Relaxed point defects in BiIn2GaS6 (P21/m)

Each is one defect in a periodic cell, named by the atoms that it adds and removes. Nearby atoms may have rearranged, and its site needn't be the most stable one. Unless it was free, the lattice is the bulk crystal's, which may come from another functional.

One interstitial H atom (Bi6Ga6HIn12S36, charge +1), loosely relaxed in r2SCAN+rVV10:
61
Lattice="11.1858 0 -0.0145 0 11.3996 0 -5.5265 0 10.9693" pbc="T T T"
S 6.748 0.952 0.821
S 6.754 4.748 0.846
S 6.751 8.556 0.849
Ga 3.214 2.852 1.034
Ga 3.213 6.652 1.019
Ga 3.212 10.453 1.035
S 1.936 0.954 1.409
S 1.942 4.754 1.426
S 1.94 8.552 1.426
In 7.279 2.839 2.434
S 9.859 2.856 2.418
In 7.243 6.65 2.44
S 9.858 10.446 2.422
In 7.279 10.466 2.433
S 9.821 6.654 2.457
S 4.584 2.846 2.921
S 4.59 6.652 2.915
S 4.583 10.458 2.923
In 3.059 0.951 3.91
In 3.054 4.748 3.886
In 3.053 8.554 3.885
Bi -1.107 0.953 4.283
S 7.406 0.953 4.334
Bi -1.09 4.74 4.3
Bi -1.088 8.561 4.304
S 7.403 4.726 4.378
S 7.4 8.584 4.384
S 1.453 2.853 4.727
S 1.456 6.651 4.736
S 1.451 10.446 4.728
S 4.215 0.951 6.241
S 4.213 4.754 6.216
S 4.212 8.55 6.216
Bi 6.683 10.314 6.548
Bi 6.697 2.973 6.559
S -1.77 6.651 6.631
S -1.799 2.818 6.656
Bi 6.738 6.646 6.691
S -1.81 10.493 6.662
In 2.614 2.862 7.045
In 2.612 10.437 7.047
In 2.575 6.648 7.073
S 1.12 0.95 8.033
S 1.081 8.563 8.049
S 1.085 4.734 8.052
S -4.124 0.95 8.491
S -4.223 4.74 8.532
In -1.63 4.743 8.511
S -4.229 8.557 8.527
In -1.635 8.559 8.512
In -1.434 0.951 8.556
H 6.178 1.014 9.517
S 3.739 2.848 9.526
S 3.722 6.649 9.525
S 3.734 10.447 9.528
Ga 2.477 0.95 9.938
Ga 2.462 4.751 9.941
Ga 2.454 8.547 9.94
S -1.067 2.873 10.14
S -1.099 6.651 10.107
S -1.068 10.427 10.141

One interstitial H atom (Bi6Ga6HIn12S36, charge -1), loosely relaxed in r2SCAN+rVV10:
61
Lattice="11.1858 0 -0.0145 0 11.3996 0 -5.5265 0 10.9693" pbc="T T T"
H 10.327 8.542 0.5
S 7.009 8.55 0.701
S 6.783 0.942 0.813
S 6.785 4.761 0.813
Ga 3.183 2.853 1.017
Ga 3.19 6.656 0.996
Ga 3.191 10.447 0.995
S 1.927 0.947 1.418
S 1.925 4.758 1.421
S 1.929 8.552 1.428
In 7.279 2.851 2.419
S 9.851 2.851 2.416
In 7.263 6.688 2.413
In 7.264 10.414 2.413
S 9.864 6.625 2.469
S 9.861 10.478 2.473
S 4.575 2.852 2.885
S 4.588 6.666 2.869
S 4.587 10.436 2.868
In 3.062 0.947 3.891
In 3.066 4.753 3.894
In 3.059 8.551 3.895
Bi -1.126 0.963 4.315
S 7.376 0.958 4.317
Bi -1.128 4.738 4.312
S 7.376 4.744 4.316
Bi -1.088 8.551 4.325
S 7.402 8.551 4.337
S 1.446 2.849 4.697
S 1.451 6.634 4.687
S 1.45 10.462 4.688
S 4.162 0.935 6.212
S 4.165 4.766 6.214
S 4.174 8.551 6.21
S -1.801 2.85 6.629
S -1.824 6.615 6.584
S -1.821 10.484 6.583
Bi 6.702 2.852 6.664
Bi 6.685 6.65 6.697
Bi 6.687 10.456 6.694
In 2.58 2.85 7.028
In 2.473 6.713 7.082
In 2.475 10.385 7.084
S 0.971 8.549 7.911
S 1.043 0.973 8.033
S 1.04 4.725 8.031
In -1.528 8.55 8.425
In -1.637 0.95 8.512
S -4.214 0.963 8.545
S -4.214 4.74 8.546
In -1.637 4.753 8.513
S -4.155 8.552 8.534
S 3.779 6.556 9.374
S 3.783 10.538 9.377
S 3.715 2.849 9.491
Ga 2.469 0.943 9.897
Ga 2.467 4.754 9.894
S -1.113 2.851 10.123
S -1.108 6.659 10.103
S -1.107 10.442 10.102
Ga 3.525 8.546 10.62

One interstitial Al atom (AlBi6Ga6In12S36, charge +3), loosely relaxed in r2SCAN+rVV10:
61
Lattice="11.1858 0 -0.0145 0 11.3996 0 -5.5265 0 10.9693" pbc="T T T"
Al 5.547 10.454 0.676
S 6.956 0.809 0.816
S 6.951 8.693 0.819
S 6.744 4.753 0.871
Ga 3.114 2.857 0.962
Ga 3.113 6.647 0.963
Ga 2.632 10.451 1.083
S 1.88 4.753 1.432
S 1.705 1.067 1.501
S 1.705 8.437 1.506
S 9.768 2.825 2.387
S 9.769 6.677 2.388
S -0.994 10.45 2.483
In 7.183 2.907 2.582
In 7.186 6.598 2.584
In 7.773 10.449 2.667
S 4.501 10.453 2.667
S 4.536 2.814 2.838
S 4.537 6.691 2.839
In 3.016 1.029 3.917
In 3.062 4.752 3.872
In 3.019 8.474 3.918
Bi -1.103 4.75 4.206
S 7.452 0.94 4.337
Bi -0.986 1.04 4.316
Bi -0.981 8.462 4.316
S 7.455 8.561 4.341
S 7.387 4.752 4.403
S 1.545 10.45 4.699
S 1.422 2.884 4.758
S 1.42 6.618 4.757
S 4.23 0.983 6.184
S 4.201 4.753 6.19
S 4.231 8.523 6.186
S -1.772 2.904 6.584
S -1.774 6.597 6.586
S -1.726 10.451 6.651
Bi 6.72 2.883 6.778
Bi 6.717 6.623 6.78
Bi 6.759 10.454 6.758
In 2.681 10.452 6.997
In 2.605 2.87 7.066
In 2.602 6.632 7.064
S 1.109 0.898 8.062
S 1.093 4.75 8.096
S 1.106 8.604 8.061
In -1.569 1.052 8.368
In -1.568 8.452 8.369
In -1.557 4.753 8.548
S -4.156 0.969 8.587
S -4.164 4.752 8.639
S -4.154 8.538 8.587
S 3.888 10.448 9.428
S 3.779 2.866 9.522
S 3.775 6.635 9.519
Ga 2.613 0.923 9.824
Ga 2.608 8.577 9.825
Ga 2.476 4.75 9.975
S -1.072 2.799 10.139
S -1.071 6.705 10.141
S -1.58 10.454 10.142

One interstitial Al atom (AlBi6Ga6In12S36, charge +1), loosely relaxed in r2SCAN+rVV10:
61
Lattice="11.1858 0 -0.0145 0 11.3996 0 -5.5265 0 10.9693" pbc="T T T"
S 6.705 4.753 0.734
S 6.632 1.004 0.858
S 6.635 8.498 0.862
Ga 3.289 2.86 0.997
Ga 3.289 6.649 1
Ga 3.308 10.451 1.025
S 2.033 0.952 1.421
S 2.012 4.754 1.404
S 2.032 8.554 1.424
S 9.845 2.858 2.343
S 9.847 6.641 2.346
S 9.954 10.447 2.292
In 7.396 10.453 2.252
In 7.288 2.933 2.351
In 7.29 6.57 2.355
S 4.649 2.865 2.921
S 4.652 6.639 2.925
S 4.68 10.452 2.925
In 3.145 0.945 3.862
In 3.097 4.752 3.866
In 3.147 8.558 3.865
Bi -0.923 0.965 4.158
Bi -0.921 8.532 4.161
S 7.544 0.856 4.312
Bi -1.071 4.747 4.255
S 7.448 4.75 4.282
S 7.546 8.647 4.317
S 1.492 10.449 4.633
S 1.499 2.833 4.666
S 1.502 6.668 4.668
Al 7.592 10.452 5.69
S 4.229 4.751 6.2
S 4.157 0.917 6.264
S 4.159 8.587 6.267
S -1.741 2.855 6.544
S -1.745 6.645 6.54
S -1.524 10.452 6.555
Bi 6.788 2.827 6.703
Bi 6.785 6.685 6.699
In 2.62 2.87 7.011
In 2.623 6.631 7.012
In 2.4 10.45 7.029
Bi 5.853 10.464 7.769
S 1.013 1.014 7.974
S 1.08 4.751 7.958
S 1.012 8.485 7.975
In -1.599 0.959 8.481
S -4.187 4.755 8.495
In -1.598 4.752 8.465
In -1.6 8.545 8.476
S -4.09 1.216 8.784
S -4.09 8.301 8.772
S 3.672 2.826 9.515
S 3.673 6.672 9.516
S 3.395 10.446 9.685
Ga 2.271 1.029 9.917
Ga 2.439 4.749 9.852
Ga 2.269 8.467 9.919
S -1.025 2.874 10.078
S -1.032 6.63 10.079
S -1.047 10.449 10.076

One interstitial Al atom (AlBi6Ga6In12S36, charge +2, atomic moments summing to 0.5 μB), loosely relaxed in r2SCAN+rVV10:
61
Lattice="11.1858 0 -0.0145 0 11.3996 0 -5.5265 0 10.9693" pbc="T T T"
S 6.749 0.954 0.825
S 6.75 4.749 0.824
S 6.692 8.553 0.796
Ga 3.177 2.857 0.991
Ga 3.129 6.555 0.977
Al 10.67 8.577 1.007
Ga 3.131 10.553 0.974
S 1.835 8.559 1.32
S 1.858 0.994 1.415
S 1.856 4.717 1.417
S 9.929 6.777 2.327
In 7.289 2.85 2.427
S 9.891 2.851 2.416
In 7.263 6.673 2.385
S 9.92 10.342 2.353
In 7.254 10.432 2.392
S 4.556 2.853 2.88
S 4.496 6.688 2.853
S 4.496 10.42 2.852
In 3.058 0.952 3.887
In 3.063 4.753 3.89
In 3.109 8.553 4.003
S 7.468 0.898 4.266
Bi -1.03 1.034 4.338
Bi -1.039 4.68 4.323
S 7.464 4.806 4.262
S 7.402 8.544 4.285
Bi -1.104 8.549 4.467
S 1.449 6.675 4.71
S 1.445 10.424 4.709
S 1.441 2.849 4.754
S 4.209 0.942 6.21
S 4.211 4.759 6.213
S 4.225 8.551 6.289
S -1.714 2.841 6.498
Bi 6.76 2.849 6.615
S -1.747 6.655 6.596
S -1.746 10.434 6.587
Bi 6.756 10.453 6.644
Bi 6.752 6.643 6.652
In 2.587 6.64 7.047
In 2.592 10.453 7.045
In 2.624 2.844 7.076
S 1.09 4.747 8.046
S 1.074 8.549 8.029
S 1.099 0.932 8.055
In -1.577 0.946 8.505
S -4.156 0.972 8.482
S -4.151 4.722 8.486
In -1.574 4.76 8.509
S -4.195 8.549 8.517
In -1.628 8.551 8.506
S 3.758 2.846 9.525
S 3.733 6.652 9.549
S 3.749 10.425 9.578
Ga 2.489 0.954 9.946
Ga 2.477 4.733 9.938
Ga 2.431 8.541 9.911
S -1.09 2.852 10.097
S -1.12 6.657 10.12
S -1.12 10.449 10.115

One interstitial Zn atom (Bi6Ga6In12S36Zn, charge +2), loosely relaxed in r2SCAN+rVV10:
61
Lattice="11.1858 0 -0.0145 0 11.3996 0 -5.5265 0 10.9693" pbc="T T T"
S 6.738 0.961 0.82
S 6.736 4.746 0.819
S 6.692 8.554 0.793
Ga 3.192 2.853 0.996
Ga 3.221 6.518 0.975
Ga 3.219 10.589 0.973
S 2.002 8.551 1.271
S 1.886 0.982 1.402
S 1.887 4.726 1.402
Zn -0.215 8.535 1.506
S 9.905 2.848 2.411
In 7.303 2.854 2.419
In 7.234 6.668 2.387
S 9.86 6.728 2.363
In 7.248 10.436 2.385
S 9.874 10.36 2.359
S 4.561 2.851 2.888
S 4.537 6.665 2.875
S 4.536 10.439 2.871
In 3.058 0.954 3.892
In 3.059 4.746 3.892
In 3.107 8.552 3.959
S 7.467 0.904 4.261
Bi -1.032 1.014 4.314
Bi -1.033 4.689 4.308
S 7.467 4.795 4.263
S 7.342 8.547 4.307
Bi -1.209 8.557 4.547
S 1.431 2.849 4.736
S 1.451 6.675 4.689
S 1.451 10.42 4.69
S 4.204 0.95 6.212
S 4.2 4.755 6.215
S 4.216 8.551 6.258
S -1.719 2.841 6.47
Bi 6.756 2.85 6.597
S -1.771 6.657 6.584
S -1.773 10.435 6.581
Bi 6.725 6.641 6.656
Bi 6.725 10.455 6.653
In 2.578 6.651 7.04
In 2.58 10.452 7.04
In 2.61 2.85 7.066
S 1.065 0.95 8.019
S 1.067 4.752 8.019
S 1.035 8.55 7.996
S -4.156 0.984 8.479
In -1.585 0.961 8.495
S -4.155 4.714 8.481
In -1.583 4.744 8.497
S -4.217 8.548 8.526
In -1.651 8.551 8.513
S 3.716 2.852 9.516
S 3.702 6.663 9.523
S 3.695 10.438 9.521
Ga 2.442 0.955 9.918
Ga 2.443 4.751 9.919
Ga 2.395 8.548 9.882
S -1.081 2.851 10.095
S -1.079 6.644 10.091
S -1.08 10.459 10.09

One interstitial Zn atom (Bi6Ga6In12S36Zn), loosely relaxed in r2SCAN+rVV10:
61
Lattice="11.1858 0 -0.0145 0 11.3996 0 -5.5265 0 10.9693" pbc="T T T"
S 6.934 8.555 0.71
S 6.77 0.927 0.851
S 6.77 4.774 0.851
Ga 3.144 2.852 1.023
Ga 3.182 6.556 1.019
Ga 3.18 10.549 1.018
Zn -0.36 8.547 1.217
S 1.861 0.971 1.429
S 1.862 4.736 1.426
S 1.947 8.553 1.419
In 7.277 2.85 2.432
In 7.273 6.724 2.431
In 7.278 10.381 2.436
S 9.854 2.85 2.465
S -1.297 6.706 2.581
S -1.297 10.392 2.592
S 4.537 2.852 2.89
S 4.543 6.679 2.888
S 4.542 10.428 2.887
In 3.048 0.96 3.916
In 3.05 4.741 3.916
In 3.081 8.554 3.984
S 7.372 0.931 4.304
S 7.369 4.769 4.303
Bi -1.12 0.99 4.383
Bi -1.129 4.708 4.38
S 7.349 8.547 4.389
S 1.408 2.849 4.725
S 1.436 6.635 4.67
Bi -1.091 8.55 4.685
S 1.432 10.466 4.676
S 4.121 0.94 6.236
S 4.124 4.759 6.235
S 4.123 8.55 6.284
S -1.844 2.846 6.618
S -1.917 6.606 6.623
S -1.911 10.489 6.619
Bi 6.65 2.857 6.678
Bi 6.595 6.643 6.711
Bi 6.602 10.468 6.701
In 2.533 2.848 7.056
In 2.398 6.699 7.1
In 2.402 10.399 7.103
S 0.732 8.548 7.574
S 0.971 0.973 8.046
S 0.97 4.719 8.042
In -1.69 0.966 8.537
In -1.689 4.739 8.538
In -1.655 8.551 8.534
S -4.263 0.975 8.56
S -4.262 4.73 8.566
S -4.243 8.556 8.56
S 3.677 6.568 9.35
S 3.686 10.532 9.354
S 3.657 2.851 9.504
Ga 2.408 0.95 9.91
Ga 2.405 4.749 9.907
S -1.134 2.853 10.144
S -1.125 6.646 10.13
S -1.128 10.458 10.13
Ga 3.506 8.547 10.66

One interstitial Zn atom (Bi6Ga6In12S36Zn, charge +1, atomic moments summing to 0.6 μB), loosely relaxed in r2SCAN+rVV10:
61
Lattice="11.1858 0 -0.0145 0 11.3996 0 -5.5265 0 10.9693" pbc="T T T"
S 6.753 0.953 0.824
S 6.756 4.751 0.825
S 6.695 8.554 0.806
Ga 3.195 2.859 1.008
Ga 3.184 6.576 0.986
Zn -0.437 8.584 1.041
Ga 3.189 10.536 0.98
S 1.926 8.562 1.319
S 1.895 0.977 1.413
S 1.892 4.735 1.415
S 9.912 6.753 2.324
In 7.291 2.85 2.431
S 9.881 2.851 2.397
In 7.296 6.668 2.392
In 7.275 10.438 2.404
S 9.898 10.383 2.366
S 4.574 2.853 2.892
S 4.536 6.674 2.872
S 4.538 10.432 2.871
In 3.061 0.951 3.888
In 3.065 4.755 3.893
In 3.099 8.55 3.962
S 7.446 0.919 4.291
Bi -1.056 1.008 4.301
Bi -1.062 4.702 4.292
S 7.444 4.788 4.281
S 7.4 8.542 4.296
Bi -1.112 8.546 4.405
S 1.458 2.848 4.723
S 1.451 6.673 4.706
S 1.448 10.426 4.699
S 4.205 0.942 6.212
S 4.205 4.76 6.217
S 4.219 8.548 6.262
S -1.755 2.838 6.586
S -1.758 6.647 6.603
S -1.756 10.439 6.593
Bi 6.748 2.849 6.653
Bi 6.743 6.643 6.661
Bi 6.748 10.448 6.653
In 2.579 6.643 7.044
In 2.59 10.448 7.041
In 2.605 2.844 7.057
S 1.088 0.932 8.04
S 1.076 4.742 8.036
S 1.066 8.548 8.026
S -4.206 0.951 8.514
In -1.618 0.959 8.503
S -4.197 4.743 8.521
In -1.612 4.744 8.502
S -4.207 8.548 8.532
In -1.63 8.549 8.498
S 3.737 2.846 9.512
S 3.719 6.653 9.524
S 3.732 10.426 9.552
Ga 2.469 0.948 9.927
Ga 2.459 4.738 9.922
Ga 2.428 8.542 9.918
S -1.092 2.854 10.112
S -1.101 6.645 10.102
S -1.1 10.455 10.097

One interstitial Mg atom (Bi6Ga6In12MgS36, charge +2), relaxed in r2SCAN+rVV10:
61
Lattice="11.1858 0 -0.0145 0 11.3996 0 -5.5265 0 10.9693" pbc="T T T"
Mg 10.614 8.531 0.492
S 6.747 0.957 0.84
S 6.747 4.749 0.842
S 6.62 8.553 0.831
Ga 3.193 2.851 0.967
Ga 3.151 6.591 0.973
Ga 3.15 10.512 0.972
S 1.855 8.552 1.278
S 1.886 0.982 1.395
S 1.888 4.722 1.393
S 9.846 6.751 2.336
S 9.847 10.343 2.335
S 9.864 2.848 2.389
In 7.231 6.669 2.423
In 7.232 10.435 2.42
In 7.254 2.852 2.454
S 4.555 2.851 2.878
S 4.499 6.676 2.872
S 4.499 10.429 2.871
In 3.048 0.959 3.886
In 3.048 4.741 3.885
In 3.076 8.553 3.958
S 7.448 0.912 4.304
Bi -1.064 0.982 4.25
Bi -1.064 4.707 4.258
S 7.448 4.787 4.308
Bi -1.133 8.548 4.338
S 7.379 8.549 4.318
S 1.429 6.663 4.676
S 1.429 10.435 4.683
S 1.45 2.849 4.775
S 4.228 0.933 6.219
S 4.226 4.775 6.221
S 4.19 8.552 6.282
S -1.676 2.85 6.511
Bi 6.806 2.848 6.642
S -1.742 6.657 6.615
S -1.744 10.439 6.612
Bi 6.766 6.627 6.675
Bi 6.767 10.477 6.675
In 2.569 6.647 6.986
In 2.576 10.459 6.993
In 2.668 2.852 7.1
S 1.061 8.551 7.99
S 1.188 0.919 8.114
S 1.193 4.785 8.116
In -1.566 0.935 8.49
S -4.154 0.977 8.521
S -4.154 4.722 8.517
In -1.566 4.763 8.492
In -1.653 8.549 8.523
S -4.223 8.552 8.557
S 3.825 2.851 9.576
S 3.774 6.77 9.724
S 3.767 10.335 9.71
Ga 2.285 8.552 9.91
Ga 2.559 0.953 10.019
Ga 2.563 4.753 10.023
S -1.06 2.849 10.074
S -1.092 6.649 10.112
S -1.092 10.448 10.111

One interstitial Mg atom (Bi6Ga6In12MgS36), loosely relaxed in r2SCAN+rVV10:
61
Lattice="11.1858 0 -0.0145 0 11.3996 0 -5.5265 0 10.9693" pbc="T T T"
S 6.62 4.681 0.827
Mg 10.628 8.459 0.757
S 6.632 8.58 0.835
S 6.762 0.922 0.908
Ga 3.225 2.833 1.073
Ga 3.199 6.583 1.073
Ga 3.182 10.515 1.08
S 1.904 8.536 1.374
S 1.903 0.975 1.479
S 1.931 4.714 1.475
S 9.769 6.266 1.551
S 9.888 2.733 2.347
In 7.293 6.636 2.327
S 9.926 10.155 2.412
In 7.381 2.866 2.47
In 7.383 10.41 2.464
S 4.557 6.677 2.94
S 4.577 10.441 2.931
S 4.614 2.835 2.953
In 3.083 0.957 3.975
In 3.117 4.72 3.958
Bi -0.986 5.391 3.976
In 3.156 8.592 4.018
Bi -1.03 1.138 4.297
S 7.539 4.867 4.278
S 7.404 8.472 4.302
S 7.474 0.905 4.352
Bi -1.134 8.419 4.604
S 1.554 6.678 4.73
S 1.495 10.446 4.727
S 1.495 2.832 4.809
S 4.258 0.934 6.288
S 4.24 4.755 6.292
S 4.226 8.557 6.33
S -1.684 2.825 6.602
Bi 6.83 2.871 6.643
Bi 6.765 6.646 6.695
Bi 6.742 10.498 6.731
S -1.765 6.728 6.811
S -1.806 10.516 6.783
In 2.586 10.468 7.048
In 2.65 2.827 7.132
In 2.598 6.656 7.078
S 1.012 8.585 7.983
S 1.156 0.925 8.142
S 1.114 4.753 8.092
In -1.675 0.976 8.537
S -4.148 4.726 8.548
S -4.277 1.02 8.563
In -1.558 4.75 8.555
S -4.3 8.56 8.628
In -1.728 8.594 8.632
S 3.638 6.73 9.532
S 3.757 2.865 9.609
S 3.732 10.361 9.682
Ga 2.254 8.58 9.889
Ga 2.509 0.947 10.041
Ga 2.457 4.744 10.023
S -1.094 2.826 10.146
S -1.107 6.658 10.184
S -1.132 10.487 10.189

One interstitial Ni atom (Bi6Ga6In12NiS36, charge +2, atomic moments summing to 1.8 μB), loosely relaxed in r2SCAN+rVV10:
61
Lattice="11.1858 0 -0.0145 0 11.3996 0 -5.5265 0 10.9693" pbc="T T T"
S 6.753 0.959 0.838
S 6.752 4.744 0.839
Ni 9.472 8.542 0.76
S 7.097 8.552 0.862
Ga 3.246 2.851 0.952
Ga 3.198 6.647 0.976
Ga 3.199 10.453 0.977
S 1.959 0.967 1.365
S 1.957 4.735 1.363
S 1.919 8.551 1.36
S 9.807 6.771 2.344
S 9.809 10.332 2.344
In 7.298 2.851 2.431
S 9.896 2.85 2.419
In 7.193 6.581 2.535
In 7.193 10.523 2.534
S 4.592 2.851 2.875
S 4.567 6.667 2.883
S 4.57 10.434 2.884
In 3.067 0.977 3.838
In 3.065 4.722 3.837
In 3.037 8.55 3.839
Bi -1.057 0.996 4.308
Bi -1.06 4.691 4.321
Bi -1.136 8.547 4.326
S 7.444 0.975 4.353
S 7.442 4.728 4.353
S 7.371 8.551 4.358
S 1.429 6.631 4.602
S 1.436 10.467 4.611
S 1.449 2.849 4.771
S 4.219 0.94 6.191
S 4.214 4.769 6.195
S 4.137 8.552 6.226
S -1.668 2.851 6.505
S -1.752 6.64 6.626
S -1.752 10.46 6.624
Bi 6.797 2.852 6.683
Bi 6.752 6.632 6.695
Bi 6.753 10.474 6.694
In 2.541 6.628 6.875
In 2.553 10.477 6.885
In 2.68 2.851 7.102
S 1.009 8.55 7.857
S 1.196 0.896 8.085
S 1.199 4.806 8.09
In -1.521 0.89 8.537
S -4.1 0.979 8.545
S -4.104 4.725 8.545
In -1.524 4.806 8.537
In -1.677 8.548 8.537
S -4.223 8.554 8.554
S 3.789 2.849 9.568
S 3.789 6.782 9.747
Ga 2.291 8.551 9.675
S 3.788 10.319 9.737
Ga 2.563 0.905 10.004
Ga 2.566 4.795 10.009
S -1.006 2.849 10.051
S -1.004 6.699 10.139
S -1.003 10.396 10.139

One interstitial Ni atom (Bi6Ga6In12NiS36, charge +4), loosely relaxed in r2SCAN+rVV10:
61
Lattice="11.1858 0 -0.0145 0 11.3996 0 -5.5265 0 10.9693" pbc="T T T"
S 1.488 1.073 0.105
Ga 2.726 10.459 0.433
S 6.808 0.873 0.841
Ga 3.047 2.959 0.778
S 6.744 4.719 0.925
Ga 3.022 6.727 0.923
S 1.499 8.585 0.928
S 6.799 8.618 0.939
S 1.792 4.806 1.362
In 7.733 10.461 2.341
S -1.233 2.82 2.449
In 7.396 2.773 2.398
In 7.239 6.64 2.458
S 9.787 6.66 2.565
S -0.833 10.383 2.563
S 3.58 10.463 2.636
S 4.348 2.702 2.705
S 4.462 6.676 2.803
Ni 1.446 9.848 2.809
In 3.014 4.695 3.802
In 3.154 8.339 4.131
S 7.454 0.839 4.205
In 3.128 1.069 4.189
Bi -1.111 4.667 4.319
Bi -1.007 0.993 4.437
S 7.361 4.624 4.411
S 7.417 8.663 4.392
Bi -1.03 8.425 4.529
S 1.444 2.872 4.822
S 1.447 6.635 4.823
S 1.359 10.597 4.866
S 4.242 4.748 6.149
S 4.305 8.587 6.289
S 4.329 0.951 6.359
Bi 6.848 10.331 6.522
S -1.711 6.626 6.637
S -1.704 10.505 6.645
S -1.754 2.833 6.659
Bi 6.764 3.021 6.687
Bi 6.804 6.664 6.706
In 2.681 2.912 7.156
In 2.661 6.609 7.185
In 2.796 10.443 7.255
S 1.208 0.941 8.048
S 1.142 4.762 8.128
S 1.187 8.572 8.089
In -1.384 0.979 8.542
S -4.133 8.574 8.491
In -1.523 8.562 8.5
S -4.14 4.803 8.57
In -1.521 4.765 8.559
S -3.956 1.043 8.993
S 3.806 2.876 9.595
S 3.794 6.642 9.617
S 3.845 10.439 9.655
Ga 2.567 0.963 9.974
Ga 2.509 4.755 10.038
Ga 2.532 8.539 10.018
S -0.932 2.908 10.145
S -0.998 10.429 10.134
S -1.079 6.698 10.159

One interstitial Ni atom (Bi6Ga6In12NiS36), relaxed in r2SCAN+rVV10:
61
Lattice="11.1858 0 -0.0145 0 11.3996 0 -5.5265 0 10.9693" pbc="T T T"
S 6.77 0.998 0.818
S 6.768 4.74 0.819
S 6.761 8.568 0.822
Ga 3.283 2.872 1.037
Ga 3.319 6.674 1.046
Ga 3.322 10.469 1.046
S 1.954 8.572 1.286
S 2.031 0.959 1.435
S 2.027 4.785 1.433
S 9.878 2.866 2.409
In 7.291 6.635 2.395
S 9.86 10.444 2.449
In 7.294 10.5 2.394
In 7.303 2.867 2.462
S 9.857 6.687 2.45
S 4.648 2.872 2.923
S 4.651 6.707 2.969
S 4.658 10.439 2.966
In 2.464 8.569 3.774
In 3.133 0.965 3.904
In 3.129 4.777 3.903
Ni 4.858 8.574 4.196
Bi -1.099 0.971 4.296
Bi -1.099 4.756 4.294
S 7.244 8.565 4.284
S 7.424 0.972 4.358
S 7.424 4.766 4.355
Bi -1.222 8.563 4.359
S 1.513 2.869 4.709
S 1.371 6.578 4.779
S 1.379 10.563 4.777
S 4.239 0.968 6.241
S 4.235 4.78 6.241
S 4.266 8.574 6.289
S -1.735 2.868 6.635
S -1.772 6.67 6.623
S -1.768 10.462 6.621
Bi 6.775 2.869 6.695
Bi 6.729 6.667 6.745
Bi 6.73 10.471 6.744
In 2.61 2.873 7.046
In 2.654 6.681 7.072
In 2.656 10.465 7.072
S 1.107 0.962 8.032
S 1.106 4.781 8.033
S 1.111 8.572 8.031
In -1.6 0.964 8.522
In -1.598 4.771 8.524
In -1.58 8.567 8.514
S -4.182 0.98 8.585
S -4.181 4.76 8.586
S -4.149 8.566 8.601
S 3.752 2.87 9.508
S 3.749 6.668 9.562
S 3.751 10.47 9.563
Ga 2.482 0.975 9.922
Ga 2.48 4.764 9.922
Ga 2.471 8.57 9.93
S -1.05 2.867 10.111
S -1.02 6.665 10.114
S -1.02 10.469 10.112

One interstitial Ni atom (Bi6Ga6In12NiS36, charge -2), relaxed in r2SCAN+rVV10:
61
Lattice="11.1858 0 -0.0145 0 11.3996 0 -5.5265 0 10.9693" pbc="T T T"
S 6.758 8.545 0.836
S 6.78 0.972 0.856
S 6.779 4.719 0.856
Ga 3.23 2.847 0.994
Ga 3.26 6.66 0.981
S 1.919 8.551 1.017
Ga 3.267 10.436 0.98
S 1.985 0.94 1.381
S 1.981 4.755 1.384
S 9.892 2.846 2.428
S 9.795 6.589 2.355
S 9.796 10.497 2.357
In 7.327 2.846 2.482
In 7.218 6.64 2.49
In 7.214 10.45 2.492
S 4.624 2.846 2.874
S 4.545 6.692 2.915
S 4.549 10.4 2.917
In 2.036 8.544 3.71
In 3.152 0.948 3.904
In 3.147 4.749 3.902
Bi -0.911 8.545 4.049
Ni 4.56 8.543 4.11
Bi -1.073 0.928 4.309
Bi -1.076 4.759 4.314
S 6.901 8.544 4.314
S 7.41 0.974 4.388
S 7.404 4.718 4.381
S 1.526 2.85 4.697
S 1.413 6.304 4.929
S 1.412 10.792 4.912
S 4.312 0.981 6.254
S 4.309 4.699 6.254
S 4.227 8.55 6.273
S -1.685 2.848 6.612
S -1.727 6.627 6.615
S -1.723 10.459 6.607
Bi 6.774 2.845 6.69
Bi 6.792 6.677 6.682
Bi 6.79 10.414 6.672
In 2.637 2.843 7.04
In 2.724 6.622 7.095
In 2.714 10.465 7.092
S 1.138 8.543 8.029
S 1.167 0.961 8.094
S 1.166 4.723 8.098
In -1.578 0.928 8.481
In -1.569 4.758 8.489
In -1.509 8.545 8.495
S -4.149 0.933 8.558
S -4.14 4.756 8.564
S -4.087 8.546 8.56
S 3.806 2.842 9.567
S 3.766 6.644 9.594
S 3.767 10.438 9.598
Ga 2.517 0.963 9.982
Ga 2.515 4.72 9.982
Ga 2.464 8.543 9.951
S -1.068 2.84 10.092
S -0.986 6.627 10.105
S -0.984 10.465 10.101

One interstitial Ni atom (Bi6Ga6In12NiS36, charge -1, atomic moments summing to 0.7 μB), loosely relaxed in r2SCAN+rVV10:
61
Lattice="11.1858 0 -0.0145 0 11.3996 0 -5.5265 0 10.9693" pbc="T T T"
S 6.779 0.996 0.831
S 6.785 4.747 0.833
S 6.763 8.567 0.833
Ga 3.278 2.868 1.023
Ga 3.301 6.676 1.034
Ga 3.305 10.466 1.036
S 1.931 8.571 1.241
S 2.021 0.964 1.414
S 2.02 4.776 1.418
S 9.886 2.873 2.424
In 7.265 6.651 2.448
S 9.831 6.676 2.447
In 7.263 10.487 2.443
S 9.833 10.464 2.44
In 7.318 2.872 2.465
S 4.651 2.869 2.906
S 4.625 6.708 2.954
S 4.63 10.428 2.956
In 2.351 8.567 3.773
In 3.152 0.971 3.907
In 3.145 4.769 3.904
Ni 4.763 8.565 4.175
Bi -1.089 0.968 4.301
Bi -1.092 4.772 4.316
Bi -1.115 8.575 4.299
S 7.073 8.569 4.336
S 7.424 0.999 4.377
S 7.415 4.748 4.379
S 1.517 2.872 4.704
S 1.406 6.488 4.803
S 1.408 10.652 4.791
S 4.263 4.754 6.248
S 4.264 0.979 6.256
S 4.26 8.573 6.302
S -1.715 2.875 6.635
S -1.745 6.667 6.615
S -1.746 10.473 6.615
Bi 6.775 2.868 6.691
Bi 6.757 6.694 6.702
Bi 6.755 10.452 6.705
In 2.618 2.868 7.043
In 2.68 6.666 7.073
In 2.673 10.469 7.072
S 1.121 0.962 8.042
S 1.121 4.772 8.045
S 1.114 8.566 8.024
In -1.598 0.961 8.513
In -1.597 4.777 8.514
In -1.559 8.569 8.505
S -4.168 0.969 8.573
S -4.166 4.772 8.568
S -4.125 8.573 8.585
S 3.763 2.864 9.52
S 3.75 6.667 9.57
S 3.75 10.464 9.576
Ga 2.488 0.974 9.936
Ga 2.488 4.756 9.935
Ga 2.459 8.567 9.936
S -1.046 2.869 10.104
S -1.015 6.664 10.114
S -1.013 10.471 10.115
